Relaxed structures: Fm-3m GeTe(110) on P42/nmc ZrO2(100)

3 cells of GeTe(110) on 4 of ZrO2(100), with [1-1-2] along [010]; the film is strained by +1.0% and −1.2% in the plane and +0.0% along its normal. The learned potential PET-MAD placed the film on the substrate, for up to three pairs of terminations. DFT then relaxed up to 6 Å on each side of the interface, with the rest of the substrate held and the rest of the film rigid, and the same atoms of each slab alone.

The interface (33 Ge, 88 O, 33 Te and 44 Zr atoms), relaxed in r2SCAN+rVV10:
198
Lattice="7.1917 0 0 0 10.4024 0 0 0 56" pbc="T T F"
O 1.797 0.977 7.077
O 5.393 0.977 7.077
O 1.797 3.429 7.132
O 5.393 3.429 7.132
O 1.797 6.178 7.077
O 5.393 6.178 7.077
O 1.797 8.63 7.132
O 5.393 8.63 7.132
Zr 0 2.107 7.416
Zr 3.595 2.107 7.416
Zr 0 7.309 7.416
Zr 3.595 7.309 7.416
Zr 1.799 4.759 8.681
Zr 5.394 4.759 8.681
Zr 1.799 9.96 8.681
Zr 5.394 9.96 8.681
O 0.001 0.749 8.935
O 3.597 0.749 8.935
O 0.001 5.95 8.935
O 3.597 5.95 8.935
O 3.594 3.389 8.969
O 7.19 3.389 8.969
O 3.594 8.59 8.969
O 7.19 8.59 8.969
O 1.795 4.185 10.745
O 5.391 4.185 10.745
O 1.795 9.386 10.745
O 5.391 9.386 10.745
O 1.799 1.598 10.9
O 5.394 1.598 10.9
Zr 0.003 2.546 10.903
Zr 3.599 2.546 10.903
O 1.799 6.799 10.9
O 5.394 6.799 10.9
Zr 0.003 7.747 10.903
Zr 3.599 7.747 10.903
Zr 1.798 0 12.587
Zr 5.394 0 12.587
O 0 1.041 12.587
O 3.596 1.041 12.587
O 0 3.642 12.587
O 3.596 3.642 12.587
Zr 1.798 5.201 12.587
Zr 5.394 5.201 12.587
O 0 6.242 12.587
O 3.596 6.242 12.587
O 0 8.843 12.587
O 3.596 8.843 12.587
O 1.798 1.56 14.385
O 5.394 1.56 14.385
Zr 0 2.601 14.385
Zr 3.596 2.601 14.385
O 1.798 4.16 14.385
O 5.394 4.16 14.385
O 1.798 6.761 14.385
O 5.394 6.761 14.385
Zr 0 7.802 14.385
Zr 3.596 7.802 14.385
O 1.798 9.361 14.385
O 5.394 9.361 14.385
Zr 1.798 0 16.183
Zr 5.394 0 16.183
O 0 1.041 16.183
O 3.596 1.041 16.183
O 0 3.642 16.183
O 3.596 3.642 16.183
Zr 1.798 5.201 16.183
Zr 5.394 5.201 16.183
O 0 6.242 16.183
O 3.596 6.242 16.183
O 0 8.843 16.183
O 3.596 8.843 16.183
O 1.798 1.56 17.981
O 5.394 1.56 17.981
Zr 0 2.601 17.981
Zr 3.596 2.601 17.981
O 1.798 4.16 17.981
O 5.394 4.16 17.981
O 1.798 6.761 17.981
O 5.394 6.761 17.981
Zr 0 7.802 17.981
Zr 3.596 7.802 17.981
O 1.798 9.361 17.981
O 5.394 9.361 17.981
Zr 1.798 0 19.779
Zr 5.394 0 19.779
O 0 1.041 19.779
O 3.596 1.041 19.779
O 0 3.642 19.779
O 3.596 3.642 19.779
Zr 1.798 5.201 19.779
Zr 5.394 5.201 19.779
O 0 6.242 19.779
O 3.596 6.242 19.779
O 0 8.843 19.779
O 3.596 8.843 19.779
O 1.803 1.57 21.519
O 5.4 1.595 21.475
Zr 0.004 2.538 21.496
Zr 3.611 2.566 21.532
Zr 0 7.803 21.524
Zr 3.601 7.782 21.533
O 1.834 4.169 21.569
O 5.324 4.196 21.609
O 1.785 6.751 21.577
O 5.41 6.778 21.618
O 1.813 9.36 21.599
O 5.384 9.378 21.572
O 3.645 0.941 23.339
O 0.047 3.588 23.279
O 7.174 0.958 23.358
O 3.498 3.576 23.427
Zr 1.796 5.029 23.416
O 3.522 6.184 23.449
O 3.651 8.78 23.381
O 7.145 8.791 23.353
Zr 1.817 10.239 23.544
Zr 5.398 5.053 23.565
O 0.085 6.189 23.563
Zr 5.406 10.169 23.566
Zr 7.148 2.374 24.929
Zr 3.706 2.342 25.016
O 1.837 1.39 25.061
O 5.463 3.716 25.056
Zr 3.644 7.631 25.059
Zr 7.145 7.658 25.076
O 1.772 8.906 25.083
O 5.39 1.213 25.189
O 5.351 6.46 25.155
O 5.442 8.944 25.218
O 1.535 3.937 25.271
O 1.933 6.448 25.635
Ge 1.542 5.006 26.831
Te 3.885 3.633 27.803
Te 1.575 0.174 27.979
Ge 6.692 1.922 28.04
Ge 4.235 8.547 28.021
Te 6.546 7.2 28.088
Te 5.177 0.25 29.638
Ge 2.828 1.907 29.723
Ge 5.295 5.278 29.95
Te 2.843 7.191 29.909
Ge 0.61 8.898 29.918
Te 0.349 3.613 30.017
Ge 6.547 1.871 32.105
Te 3.966 3.676 32.095
Te 6.343 7.079 32.09
Ge 4.044 8.641 32.102
Te 1.58 0.226 32.167
Ge 1.719 5.256 32.2
Te 5.153 0.201 34.152
Ge 2.756 1.935 34.152
Te 0.358 3.669 34.152
Ge 5.153 5.402 34.152
Te 2.756 7.136 34.152
Ge 0.358 8.87 34.152
Te 1.557 0.201 36.253
Ge 6.351 1.935 36.253
Te 3.954 3.669 36.253
Ge 1.557 5.402 36.253
Te 6.351 7.136 36.253
Ge 3.954 8.87 36.253
Te 5.153 0.201 38.354
Ge 2.756 1.935 38.354
Te 0.358 3.669 38.354
Ge 5.153 5.402 38.354
Te 2.756 7.136 38.354
Ge 0.358 8.87 38.354
Te 1.557 0.201 40.455
Ge 6.351 1.935 40.455
Te 3.954 3.669 40.455
Ge 1.557 5.402 40.455
Te 6.351 7.136 40.455
Ge 3.954 8.87 40.455
Te 5.153 0.201 42.557
Ge 2.756 1.935 42.557
Te 0.358 3.669 42.557
Ge 5.153 5.402 42.557
Te 2.756 7.136 42.557
Ge 0.358 8.87 42.557
Ge 6.222 2.048 44.505
Ge 1.427 5.516 44.505
Ge 3.825 8.983 44.505
Te 1.602 0.156 44.59
Te 3.999 3.623 44.59
Te 6.396 7.091 44.59
Te 5.208 0.158 46.779
Te 0.413 3.625 46.779
Te 2.811 7.093 46.779
Ge 2.708 1.971 47.017
Ge 5.105 5.439 47.017
Ge 0.311 8.906 47.017
Ge 6.229 2.031 48.615
Ge 1.435 5.498 48.615
Ge 3.832 8.966 48.615
Te 1.624 0.139 48.899
Te 4.021 3.606 48.899
Te 6.418 7.074 48.899

The strained slab of Fm-3m GeTe(110) alone (33 Ge and 33 Te atoms), relaxed in r2SCAN+rVV10:
66
Lattice="7.1917 0 0 0 10.4024 0 0 0 34.56" pbc="T T F"
Te 1.617 0.128 6.766
Te 4.014 3.596 6.766
Te 6.411 7.063 6.766
Ge 6.2 2.034 7.027
Ge 1.406 5.502 7.027
Ge 3.803 8.969 7.027
Ge 2.714 1.963 8.634
Ge 5.111 5.431 8.634
Ge 0.316 8.898 8.634
Te 5.201 0.142 8.862
Te 0.407 3.61 8.862
Te 2.804 7.077 8.862
Te 1.585 0.145 11.035
Te 3.982 3.613 11.035
Te 6.38 7.08 11.035
Ge 6.206 2.06 11.13
Ge 1.411 5.527 11.13
Ge 3.808 8.995 11.13
Te 5.168 0.178 13.083
Ge 2.771 1.912 13.083
Te 0.373 3.646 13.083
Ge 5.168 5.38 13.083
Te 2.771 7.113 13.083
Ge 0.373 8.847 13.083
Te 1.572 0.178 15.184
Ge 6.366 1.912 15.184
Te 3.969 3.646 15.184
Ge 1.572 5.38 15.184
Te 6.366 7.113 15.184
Ge 3.969 8.847 15.184
Te 5.168 0.178 17.285
Ge 2.771 1.912 17.285
Te 0.373 3.646 17.285
Ge 5.168 5.38 17.285
Te 2.771 7.113 17.285
Ge 0.373 8.847 17.285
Te 1.572 0.178 19.386
Ge 6.366 1.912 19.386
Te 3.969 3.646 19.386
Ge 1.572 5.38 19.386
Te 6.366 7.113 19.386
Ge 3.969 8.847 19.386
Te 5.168 0.178 21.487
Ge 2.771 1.912 21.487
Te 0.373 3.646 21.487
Ge 5.168 5.38 21.487
Te 2.771 7.113 21.487
Ge 0.373 8.847 21.487
Ge 6.237 2.025 23.436
Ge 1.443 5.493 23.436
Ge 3.84 8.96 23.436
Te 1.617 0.133 23.521
Te 4.014 3.6 23.521
Te 6.411 7.068 23.521
Te 5.223 0.135 25.71
Te 0.428 3.602 25.71
Te 2.826 7.07 25.71
Ge 2.723 1.948 25.948
Ge 5.12 5.416 25.948
Ge 0.326 8.883 25.948
Ge 6.244 2.008 27.545
Ge 1.45 5.475 27.545
Ge 3.847 8.943 27.545
Te 1.639 0.116 27.83
Te 4.036 3.583 27.83
Te 6.434 7.051 27.83
